Relaxed structures from a DFT study of interstitial In inside the layer in free-standing monolayer InSe

They can include metastable forms and reference structures, such as a clean host or a free molecule. Learned potentials proposed many of the starting structures, and made any amorphous part.

A slab (In129Se128, charge +1), relaxed in r2SCAN+rVV10:
257
Lattice="32.0571 0 0 -16.0285 27.7622 0 0 0 21" pbc="T T F"
Se -2.003 5.917 7.703
Se -13.912 26.539 7.706
Se 9.905 26.539 7.707
Se 4.036 2.294 7.793
Se 8.029 2.315 7.796
Se 12.026 2.316 7.798
Se 16.025 2.316 7.798
Se 20.022 2.315 7.796
Se 24.015 2.294 7.793
Se 2.002 5.818 7.793
Se 6.011 5.783 7.806
Se 10.021 5.786 7.801
Se 14.025 5.786 7.801
Se 18.03 5.786 7.802
Se 22.04 5.783 7.806
Se 26.049 5.818 7.794
Se -4.016 9.289 7.809
Se 0.009 9.289 7.809
Se 4.016 9.265 7.796
Se 8.019 9.254 7.801
Se 12.023 9.254 7.802
Se 16.027 9.254 7.802
Se 20.032 9.254 7.801
Se 24.034 9.265 7.796
Se -6.015 12.741 7.791
Se -2.003 12.742 7.795
Se 2.009 12.741 7.791
Se 6.015 12.726 7.798
Se 10.021 12.722 7.801
Se 14.025 12.722 7.802
Se 18.03 12.722 7.801
Se 22.035 12.726 7.799
Se -8.013 16.195 7.792
Se -4.007 16.2 7.796
Se 0 16.2 7.795
Se 4.006 16.195 7.792
Se 8.015 16.189 7.798
Se 12.023 16.19 7.801
Se 16.027 16.19 7.801
Se 20.036 16.189 7.798
Se -10.005 19.652 7.791
Se -6.006 19.662 7.795
Se -2.003 19.665 7.794
Se 1.999 19.662 7.795
Se 5.999 19.652 7.791
Se 10.012 19.651 7.796
Se 14.025 19.664 7.807
Se 18.038 19.651 7.796
Se -11.995 23.109 7.808
Se -7.999 23.126 7.795
Se -4.002 23.132 7.795
Se -0.004 23.132 7.795
Se 3.992 23.126 7.795
Se 7.989 23.109 7.809
Se 11.991 23.119 7.795
Se 16.059 23.119 7.795
Se -9.983 26.595 7.808
Se -5.994 26.601 7.791
Se -2.003 26.604 7.792
Se 1.987 26.601 7.791
Se 5.977 26.595 7.808
Se 0.024 2.326 7.855
Se 28.026 2.326 7.856
Se 14.025 26.576 7.855
In -2.003 3.651 8.979
In -15.875 27.672 8.982
In 11.868 27.671 8.983
In 8.051 0.004 9.073
In 12.031 0.002 9.073
In 16.019 0.002 9.073
In 19.999 0.004 9.073
In 2.07 3.508 9.055
In 6.036 3.47 9.077
In 10.03 3.476 9.078
In 14.025 3.475 9.077
In 18.02 3.476 9.078
In 22.015 3.47 9.077
In 25.98 3.508 9.056
In 8.022 6.944 9.079
In 12.025 6.944 9.079
In 16.026 6.944 9.079
In 20.028 6.944 9.079
In -4.014 6.985 9.074
In 0.007 6.985 9.074
In 4.02 6.962 9.077
In 24.03 6.962 9.077
In -2.003 10.444 9.078
In 2.027 10.441 9.073
In 6.023 10.418 9.077
In 10.023 10.411 9.079
In 14.025 10.41 9.08
In 18.028 10.411 9.08
In 22.028 10.418 9.078
In 26.024 10.441 9.073
In -8.021 13.888 9.073
In -4.011 13.892 9.073
In 0.005 13.892 9.073
In 4.015 13.888 9.073
In 8.019 13.878 9.077
In 12.024 13.876 9.079
In 16.027 13.876 9.079
In 20.031 13.878 9.077
In -10.015 17.341 9.073
In 6.008 17.341 9.073
In 10.017 17.337 9.078
In 14.025 17.342 9.079
In 18.033 17.337 9.078
In -6.011 17.351 9.073
In -2.003 17.355 9.073
In 2.005 17.351 9.073
In -8.006 20.811 9.073
In -4.004 20.819 9.073
In -0.003 20.819 9.073
In 4 20.812 9.073
In 8 20.786 9.074
In 12.009 20.799 9.077
In 16.041 20.799 9.077
In 20.05 20.786 9.073
In 14.025 24.215 9.057
In -13.99 24.263 9.075
In -9.989 24.275 9.078
In -5.998 24.29 9.073
In -2.003 24.292 9.073
In 1.992 24.29 9.073
In 5.983 24.275 9.078
In 9.983 24.263 9.075
In -11.979 27.746 9.074
In 7.973 27.746 9.074
In 30.054 1.161 10.74
In 2.058 3.501 11.826
In 25.993 3.501 11.827
In 14.025 24.228 11.828
In 8.066 0.005 11.856
In 12.035 0.002 11.858
In 16.016 0.002 11.858
In 19.985 0.005 11.856
In 6.029 3.47 11.863
In 10.029 3.476 11.863
In 14.025 3.475 11.863
In 18.022 3.476 11.863
In 22.021 3.47 11.864
In -2.003 3.886 11.864
In 8.021 6.944 11.865
In 12.024 6.944 11.865
In 16.026 6.944 11.865
In 20.03 6.944 11.865
In -4.029 7.019 11.873
In 0.023 7.019 11.873
In 4.017 6.956 11.863
In 24.033 6.956 11.864
In 6.022 10.416 11.863
In 10.023 10.41 11.865
In 14.025 10.41 11.866
In 18.028 10.41 11.865
In 22.028 10.416 11.863
In -2.003 10.453 11.861
In 2.035 10.452 11.856
In 26.016 10.452 11.856
In -8.023 13.891 11.858
In -4.012 13.896 11.859
In 0.006 13.896 11.859
In 4.016 13.891 11.858
In 8.019 13.878 11.862
In 12.024 13.876 11.865
In 16.027 13.876 11.865
In 20.031 13.878 11.863
In -10.013 17.338 11.858
In 6.007 17.338 11.858
In 10.019 17.338 11.863
In 14.025 17.343 11.865
In 18.032 17.338 11.863
In -6.011 17.351 11.858
In -2.003 17.356 11.858
In 2.004 17.351 11.858
In -8.003 20.809 11.859
In -4.003 20.819 11.858
In -0.004 20.819 11.858
In 3.997 20.809 11.859
In 7.994 20.773 11.856
In 12.013 20.804 11.864
In 16.038 20.804 11.864
In 20.056 20.773 11.856
In -13.968 24.232 11.873
In 9.962 24.232 11.873
In -9.981 24.27 11.861
In -5.994 24.288 11.859
In -2.003 24.292 11.858
In 1.988 24.288 11.859
In 5.975 24.27 11.861
In -15.676 27.554 11.867
In 11.67 27.555 11.868
In -11.943 27.742 11.873
In 7.936 27.742 11.873
Se -0.039 2.292 12.926
Se 28.09 2.293 12.927
Se 14.026 26.645 12.935
Se 4.01 2.301 13.132
Se 8.025 2.313 13.141
Se 12.025 2.313 13.138
Se 16.025 2.313 13.138
Se 20.026 2.313 13.141
Se 24.04 2.301 13.133
Se 1.996 5.792 13.132
Se 6.008 5.782 13.136
Se 10.019 5.785 13.142
Se 14.025 5.785 13.142
Se 18.031 5.785 13.142
Se 22.042 5.782 13.137
Se 26.055 5.792 13.132
Se -4.027 9.316 13.136
Se 0.02 9.316 13.136
Se 4.012 9.263 13.141
Se 8.017 9.253 13.142
Se 12.023 9.254 13.143
Se 16.028 9.254 13.143
Se 20.033 9.253 13.142
Se 24.038 9.263 13.141
Se -6.018 12.748 13.143
Se 2.011 12.748 13.142
Se 6.012 12.727 13.138
Se 10.019 12.723 13.142
Se 14.025 12.722 13.143
Se 18.031 12.723 13.142
Se 22.038 12.727 13.138
Se -2.003 12.752 13.142
Se -8.012 16.196 13.14
Se -4.006 16.203 13.138
Se 0 16.203 13.137
Se 4.005 16.196 13.14
Se 8.012 16.191 13.138
Se 12.023 16.191 13.142
Se 16.028 16.191 13.142
Se 20.038 16.191 13.138
Se -10 19.646 13.143
Se 5.994 19.646 13.143
Se -6.003 19.661 13.138
Se -2.003 19.665 13.138
Se 1.996 19.661 13.138
Se 10.012 19.655 13.141
Se 14.025 19.666 13.137
Se 18.038 19.655 13.141
Se -11.977 23.086 13.136
Se -7.99 23.121 13.141
Se -4 23.13 13.137
Se -0.007 23.13 13.137
Se 3.984 23.121 13.141
Se 7.971 23.087 13.136
Se 12.01 23.136 13.133
Se 16.041 23.136 13.133
Se -9.954 26.591 13.136
Se -5.986 26.599 13.142
Se -2.003 26.602 13.14
Se 1.979 26.599 13.142
Se 5.948 26.591 13.136
Se -2.003 6.015 13.297
Se -13.827 26.49 13.295
Se 9.82 26.49 13.295

A slab (In73Se72, net moment 1 μB), relaxed in rev-vdW-DF2:
145
Lattice="24.2958 0 0 -12.1479 21.0408 0 0 0 21" pbc="T T F"
Se 12.286 16.241 7.673
Se 7.997 16.306 7.701
Se 10.085 20.053 7.675
Se 4.036 2.329 7.792
Se 8.089 2.332 7.792
Se 12.14 2.337 7.795
Se -0.009 2.373 7.806
Se 16.194 2.357 7.806
Se 20.234 2.394 7.777
Se 6.069 5.833 7.793
Se 10.119 5.838 7.795
Se 14.168 5.842 7.789
Se -2.021 5.863 7.809
Se 2.026 5.853 7.787
Se 18.224 5.862 7.797
Se 4.051 9.343 7.794
Se 8.095 9.339 7.796
Se 12.163 9.339 7.806
Se 16.214 9.345 7.797
Se -4.038 9.358 7.799
Se 0.007 9.36 7.789
Se 6.048 12.829 7.753
Se 10.161 12.834 7.831
Se 14.215 12.819 7.777
Se -6.057 12.852 7.809
Se -2.014 12.859 7.789
Se 2.029 12.86 7.798
Se -8.073 16.339 7.807
Se -4.042 16.362 7.787
Se -0.007 16.37 7.794
Se 4.011 16.357 7.753
Se -10.142 19.861 7.782
Se -6.088 19.864 7.791
Se -2.038 19.873 7.793
Se 2.012 19.875 7.796
Se 6.071 19.916 7.831
In 10.164 17.557 8.63
In -0.007 0.019 9.068
In 12.132 0 9.084
In 16.165 0.021 9.095
In 20.214 0.076 9.144
In 2.027 3.522 9.086
In 6.061 3.494 9.083
In 10.112 3.5 9.084
In 14.159 3.512 9.088
In 18.221 3.531 9.089
In 22.253 3.526 9.097
In -4.048 7.026 9.094
In 0.012 7.027 9.084
In 4.049 7.008 9.084
In 8.091 7 9.085
In 12.145 7 9.088
In 16.191 7.01 9.08
In -6.062 10.515 9.094
In -2.013 10.527 9.086
In 2.032 10.521 9.081
In 6.071 10.519 9.08
In 10.126 10.482 9.095
In 14.193 10.507 9.089
In -4.032 14.031 9.084
In 0.004 14.033 9.081
In 4.063 14.035 9.066
In 8.091 13.989 9.055
In 12.198 13.962 9.144
In 16.204 14.001 9.097
In -10.111 17.518 9.069
In -6.06 17.529 9.086
In -2.03 17.536 9.084
In 2.021 17.532 9.08
In 6.037 17.546 9.054
In -8.117 21.03 9.08
In -4.066 21.036 9.083
In 10.401 15.951 11.132
In 8.888 18.565 11.131
In 12.122 0 11.891
In 16.151 0.03 11.896
In 24.229 -0.002 11.876
In 2.019 3.514 11.89
In 6.053 3.486 11.889
In 10.106 3.497 11.891
In 14.152 3.513 11.894
In -2.021 3.566 11.91
In 18.184 3.589 11.898
In -4.044 7.037 11.9
In 0.023 7.041 11.889
In 4.047 7.001 11.89
In 8.086 6.992 11.891
In 12.143 6.993 11.894
In 16.189 7.009 11.882
In 14.225 10.446 11.898
In -6.051 10.513 11.9
In -2.005 10.531 11.893
In 2.035 10.523 11.886
In 6.066 10.499 11.89
In 10.126 10.466 11.896
In 8.028 13.926 11.866
In -8.045 14 11.91
In -4.014 14.033 11.889
In 0.008 14.035 11.886
In 4.05 14.027 11.883
In -6.07 17.525 11.89
In -2.037 17.537 11.89
In 2.001 17.537 11.89
In 5.95 17.523 11.866
In 14.137 17.476 11.876
In -8.145 21.014 11.887
In -4.078 21.033 11.889
In 20.166 0.334 12.009
In 12.398 13.79 12.009
Se 8.144 16.392 12.979
Se 10.143 12.816 13.143
Se -10.186 19.836 13.142
Se 6.046 19.91 13.143
Se -0.008 2.348 13.163
Se 4.027 2.315 13.176
Se 8.082 2.328 13.181
Se 12.133 2.336 13.183
Se 16.185 2.366 13.186
Se 2.025 5.847 13.188
Se 6.063 5.824 13.181
Se 10.114 5.833 13.183
Se 14.17 5.843 13.188
Se -2.003 5.899 13.191
Se 18.211 5.901 13.2
Se 4.046 9.337 13.181
Se 8.087 9.327 13.185
Se 12.167 9.327 13.186
Se 16.241 9.313 13.2
Se -4.023 9.366 13.194
Se 0.017 9.369 13.188
Se -6.016 12.849 13.191
Se 6.032 12.82 13.224
Se -2.001 12.863 13.188
Se 2.031 12.862 13.172
Se 12.203 16.222 13.163
Se 3.994 16.347 13.224
Se -8.093 16.352 13.163
Se -4.047 16.364 13.188
Se -0.015 16.369 13.181
Se -6.105 19.864 13.176
Se -2.049 19.873 13.181
Se 1.997 19.874 13.185
Se 10.027 19.989 13.161
Se 20.21 2.592 13.326
Se 14.374 12.699 13.327

A slab (In129Se128, net moment 1 μB), relaxed in r2SCAN+rVV10:
257
Lattice="32.0571 0 0 -16.0285 27.7622 0 0 0 21" pbc="T T F"
Se 16.148 23.03 7.708
Se 11.927 23.081 7.728
Se 13.995 26.765 7.699
Se 3.992 2.306 7.81
Se 8.001 2.306 7.808
Se 12.009 2.309 7.803
Se 16.018 2.312 7.8
Se 20.029 2.316 7.804
Se 24.04 2.341 7.819
Se -0.012 2.351 7.828
Se 28.035 2.368 7.795
Se -2.005 5.805 7.824
Se 2.004 5.796 7.801
Se 6.003 5.776 7.808
Se 10.008 5.775 7.803
Se 14.014 5.777 7.798
Se 18.022 5.781 7.794
Se 22.031 5.792 7.792
Se 26.041 5.81 7.812
Se 8.01 9.245 7.804
Se 12.015 9.245 7.801
Se 16.021 9.247 7.795
Se -4.002 9.268 7.802
Se 0.005 9.267 7.801
Se 4.009 9.256 7.802
Se 20.032 9.252 7.787
Se 24.046 9.266 7.785
Se -6.001 12.73 7.795
Se -1.995 12.732 7.798
Se 2.01 12.731 7.799
Se 6.012 12.72 7.803
Se 10.016 12.713 7.804
Se 14.024 12.717 7.804
Se 18.035 12.713 7.793
Se 22.051 12.722 7.785
Se -8 16.192 7.802
Se -3.996 16.198 7.798
Se 0.009 16.2 7.799
Se 4.012 16.197 7.801
Se 8.015 16.184 7.812
Se 12.018 16.183 7.811
Se 16.051 16.178 7.82
Se 20.056 16.177 7.813
Se 9.991 19.636 7.768
Se 18.071 19.625 7.797
Se -10.001 19.654 7.826
Se -5.998 19.663 7.801
Se -1.995 19.667 7.798
Se 2.008 19.668 7.801
Se 6.012 19.666 7.82
Se -11.996 23.105 7.829
Se -8.004 23.13 7.802
Se -4.005 23.136 7.801
Se -0.002 23.138 7.802
Se 3.998 23.141 7.812
Se 7.976 23.126 7.768
Se -14.04 26.597 7.802
Se -10.032 26.595 7.811
Se -6.022 26.602 7.807
Se -2.013 26.606 7.803
Se 1.993 26.609 7.804
Se 5.999 26.608 7.811
Se 14.063 19.636 7.851
Se 10.012 26.653 7.85
In 14.052 24.312 8.679
In -0.006 0.02 9.071
In 16.017 0.001 9.079
In 20.022 0.004 9.082
In 24.008 0.029 9.095
In 28.023 0.066 9.146
In 2.005 3.49 9.09
In 5.997 3.462 9.084
In 10.005 3.463 9.081
In 14.013 3.466 9.076
In 18.021 3.47 9.075
In 22.025 3.487 9.081
In 26.045 3.501 9.093
In 30.029 3.493 9.102
In 4.006 6.945 9.082
In 8.007 6.932 9.081
In 12.012 6.932 9.077
In 16.018 6.934 9.071
In 20.025 6.942 9.067
In -4.011 6.963 9.089
In 0.009 6.958 9.083
In 24.027 6.96 9.069
In -6.011 10.419 9.071
In -1.997 10.422 9.077
In 2.009 10.419 9.076
In 6.011 10.408 9.079
In 10.014 10.4 9.079
In 14.02 10.401 9.075
In 18.028 10.4 9.067
In 22.038 10.41 9.06
In -8.008 13.877 9.072
In -3.999 13.886 9.074
In 0.008 13.888 9.075
In 4.012 13.884 9.077
In 8.015 13.87 9.082
In 12.018 13.867 9.082
In 16.036 13.86 9.081
In 20.045 13.858 9.07
In -10 17.337 9.09
In 6.014 17.347 9.083
In 14.033 17.306 9.095
In 18.058 17.335 9.094
In -5.998 17.351 9.077
In -1.994 17.355 9.075
In 2.011 17.355 9.077
In 10.015 17.351 9.083
In -7.995 20.821 9.083
In -3.997 20.822 9.076
In 0.005 20.825 9.077
In 4.005 20.826 9.083
In 8.029 20.829 9.072
In 12.015 20.781 9.058
In 20.041 20.789 9.104
In -14.01 24.279 9.073
In -10 24.283 9.09
In -6.008 24.288 9.082
In -2.005 24.293 9.079
In 1.995 24.298 9.083
In 6.009 24.289 9.083
In 9.98 24.307 9.057
In -12.037 27.754 9.086
In -8.029 27.755 9.084
In -4.018 27.759 9.08
In 16.071 20.763 9.151
In 14.312 22.735 11.138
In 12.823 25.317 11.144
In 22.035 10.408 11.844
In 11.961 20.711 11.842
In 9.892 24.295 11.842
In 12.006 -0.003 11.865
In 16.013 0.002 11.864
In 20.014 0.006 11.866
In 23.992 0.042 11.874
In 31.994 0.003 11.857
In -2.012 3.537 11.894
In 1.997 3.485 11.871
In 5.991 3.455 11.869
In 10.003 3.462 11.866
In 14.011 3.466 11.861
In 18.017 3.471 11.859
In 22.016 3.494 11.865
In 26.004 3.574 11.882
In 4.006 6.943 11.867
In 8.004 6.929 11.866
In 12.01 6.93 11.862
In 16.016 6.933 11.856
In 20.019 6.943 11.852
In -4.012 6.98 11.873
In 0.018 6.976 11.866
In 24.011 6.983 11.851
In -6.012 10.424 11.856
In -1.995 10.429 11.862
In 2.014 10.425 11.861
In 6.011 10.407 11.864
In 10.012 10.396 11.864
In 14.019 10.397 11.86
In 18.026 10.395 11.852
In 16.038 13.848 11.865
In 20.057 13.832 11.852
In -8.004 13.873 11.857
In -3.996 13.887 11.858
In 0.01 13.89 11.86
In 4.014 13.885 11.862
In 8.014 13.866 11.866
In 12.016 13.859 11.867
In -9.986 17.327 11.874
In 6.012 17.345 11.865
In 10.011 17.334 11.874
In 14.036 17.286 11.875
In 18.101 17.262 11.883
In -5.991 17.35 11.862
In -1.991 17.356 11.86
In 2.011 17.356 11.862
In -11.968 20.78 11.896
In -7.975 20.82 11.867
In -3.989 20.823 11.86
In 0.007 20.826 11.862
In 4.002 20.826 11.866
In 8.016 20.822 11.869
In 18.003 24.236 11.859
In -10.008 24.279 11.872
In -6.009 24.289 11.866
In -2.007 24.295 11.863
In 1.991 24.299 11.866
In 5.992 24.294 11.874
In -12.064 27.738 11.872
In -8.037 27.753 11.869
In 27.956 0.346 11.978
In 16.282 20.567 11.982
Se 12.08 23.168 12.936
Se -0.013 2.331 13.128
Se 3.985 2.297 13.142
Se 8 2.305 13.143
Se 12.009 2.31 13.14
Se 16.016 2.315 13.138
Se 20.021 2.322 13.139
Se 24.024 2.357 13.147
Se 2.004 5.798 13.149
Se 6.001 5.773 13.141
Se 10.009 5.775 13.141
Se 14.015 5.778 13.137
Se 18.021 5.785 13.133
Se 22.024 5.807 13.137
Se 8.009 9.243 13.141
Se 12.017 9.242 13.139
Se 16.024 9.244 13.134
Se -4.004 9.29 13.143
Se 0.011 9.284 13.144
Se 4.008 9.257 13.141
Se 20.034 9.253 13.127
Se 24.035 9.282 13.136
Se -5.999 12.731 13.135
Se -1.993 12.739 13.138
Se 2.011 12.735 13.139
Se 6.009 12.718 13.142
Se 10.014 12.706 13.144
Se 14.025 12.707 13.14
Se 18.045 12.699 13.137
Se 22.06 12.703 13.137
Se -7.981 16.179 13.144
Se -3.989 16.197 13.138
Se 0.01 16.2 13.138
Se 4.009 16.195 13.143
Se 8.008 16.177 13.144
Se 12.012 16.167 13.149
Se 16.057 16.156 13.148
Se 14.049 19.611 13.112
Se -5.98 19.66 13.144
Se -1.99 19.666 13.139
Se 2.005 19.666 13.143
Se 6.008 19.663 13.134
Se 16.088 22.981 13.13
Se -12.012 23.115 13.13
Se -4.004 23.134 13.14
Se -0.006 23.137 13.142
Se 3.989 23.138 13.144
Se -14.087 26.571 13.112
Se -10.044 26.596 13.142
Se -6.025 26.603 13.141
Se -2.016 26.606 13.14
Se 1.986 26.611 13.144
Se 5.983 26.611 13.149
Se 9.985 26.653 13.11
Se 13.922 26.737 13.132
Se -1.992 5.853 13.152
Se 26.012 5.876 13.153
Se 20.098 16.118 13.155
Se -9.952 19.64 13.153
Se 9.978 19.63 13.196
Se -8.002 23.128 13.15
Se 7.965 23.118 13.195
Se 28.003 2.577 13.297
Se 18.238 19.491 13.301

A slab (In73Se72, charge -1), relaxed in rev-vdW-DF2:
145
Lattice="24.2958 0 0 -12.1479 21.0408 0 0 0 21" pbc="T T F"
Se 12.336 16.184 7.632
Se 10.061 20.132 7.627
Se 4.029 2.329 7.806
Se 8.085 2.33 7.813
Se 12.138 2.335 7.823
Se -0.011 2.402 7.815
Se 16.191 2.362 7.84
Se 20.218 2.415 7.784
Se 6.066 5.832 7.817
Se 10.116 5.838 7.824
Se 14.166 5.842 7.819
Se -2.024 5.872 7.836
Se 2.03 5.866 7.805
Se 18.22 5.867 7.829
Se 8.093 9.339 7.829
Se 12.165 9.335 7.84
Se 16.214 9.34 7.829
Se -4.036 9.36 7.826
Se 0.011 9.366 7.814
Se 4.058 9.352 7.824
Se -6.052 12.847 7.835
Se 6.054 12.84 7.767
Se 14.221 12.798 7.786
Se -2.007 12.861 7.813
Se 2.04 12.867 7.833
Se -8.051 16.324 7.815
Se 8.072 16.348 7.787
Se -4.029 16.36 7.804
Se 0.005 16.373 7.823
Se 4.024 16.356 7.767
Se -10.158 19.852 7.787
Se -6.092 19.859 7.805
Se -2.04 19.872 7.816
Se 2.011 19.873 7.828
Se 10.154 12.822 7.859
Se 6.06 19.916 7.861
In 10.315 17.649 8.723
In 16.17 0.019 9.128
In 24.255 0.027 9.053
In 2.021 3.53 9.101
In 6.052 3.49 9.1
In 10.108 3.498 9.107
In 14.159 3.511 9.118
In 18.227 3.531 9.121
In 22.234 3.522 9.112
In -4.051 7.028 9.122
In 0.012 7.031 9.105
In 4.05 7.017 9.107
In 8.086 7.004 9.112
In 12.144 7 9.119
In 16.19 7.01 9.112
In -6.063 10.513 9.122
In -2.01 10.53 9.11
In 2.037 10.528 9.107
In 6.077 10.549 9.106
In 10.126 10.487 9.129
In 14.195 10.514 9.121
In -4.029 14.03 9.104
In 0.013 14.035 9.106
In 4.088 14.049 9.092
In 8.107 14.023 9.099
In 16.19 13.989 9.112
In -6.057 17.519 9.1
In -2.021 17.533 9.106
In 2.052 17.523 9.105
In 6.076 17.541 9.098
In 14.174 17.485 9.054
In -8.139 21.018 9.083
In -4.075 21.031 9.099
In -0.015 21.036 9.111
In 20.22 0.07 9.163
In 12.191 13.969 9.164
In 10.364 15.89 11.095
In 8.827 18.559 11.097
In 16.15 0.033 11.928
In 2.007 3.513 11.903
In 6.042 3.48 11.906
In 10.1 3.494 11.913
In 14.152 3.514 11.923
In -2.038 3.56 11.929
In 18.191 3.588 11.932
In -4.046 7.037 11.928
In 0.023 7.042 11.91
In 4.043 7.003 11.912
In 8.079 6.992 11.917
In 12.143 6.992 11.923
In 16.187 7.008 11.912
In -6.053 10.512 11.928
In -2.004 10.533 11.917
In 2.038 10.526 11.911
In 6.066 10.518 11.92
In 10.128 10.463 11.929
In 14.226 10.454 11.933
In 8.031 13.926 11.905
In -8.061 13.99 11.929
In -4.014 14.033 11.909
In 0.011 14.037 11.91
In 4.069 14.038 11.915
In -6.078 17.516 11.902
In -2.037 17.534 11.91
In 2.019 17.528 11.919
In 5.956 17.524 11.904
In 14.111 17.458 11.863
In -8.165 21.003 11.889
In -4.089 21.026 11.905
In -0.028 21.035 11.916
In 12.052 21.027 11.863
In 20.17 0.347 12.016
In 12.407 13.786 12.02
Se 8.143 16.388 13.013
Se -10.206 19.825 13.127
Se -0.015 2.343 13.165
Se 4.016 2.305 13.184
Se 8.072 2.322 13.197
Se 12.127 2.333 13.206
Se 16.18 2.374 13.216
Se 2.023 5.846 13.208
Se 6.056 5.815 13.202
Se 10.109 5.828 13.206
Se 14.167 5.842 13.22
Se -2.001 5.901 13.209
Se 18.21 5.907 13.231
Se 4.045 9.334 13.205
Se 8.079 9.32 13.211
Se 12.171 9.318 13.217
Se 16.245 9.311 13.231
Se -4.02 9.369 13.219
Se 0.018 9.37 13.211
Se 10.155 12.796 13.173
Se -6.014 12.852 13.208
Se -2 12.866 13.211
Se 2.033 12.864 13.192
Se 12.196 16.212 13.155
Se -8.101 16.35 13.165
Se -4.049 16.364 13.207
Se -0.017 16.371 13.203
Se -6.119 19.86 13.183
Se -2.059 19.872 13.2
Se 1.989 19.871 13.21
Se 6.039 19.93 13.169
Se 10.015 19.99 13.155
Se 6.024 12.816 13.28
Se 3.989 16.343 13.278
Se 20.207 2.607 13.373
Se 14.385 12.691 13.372
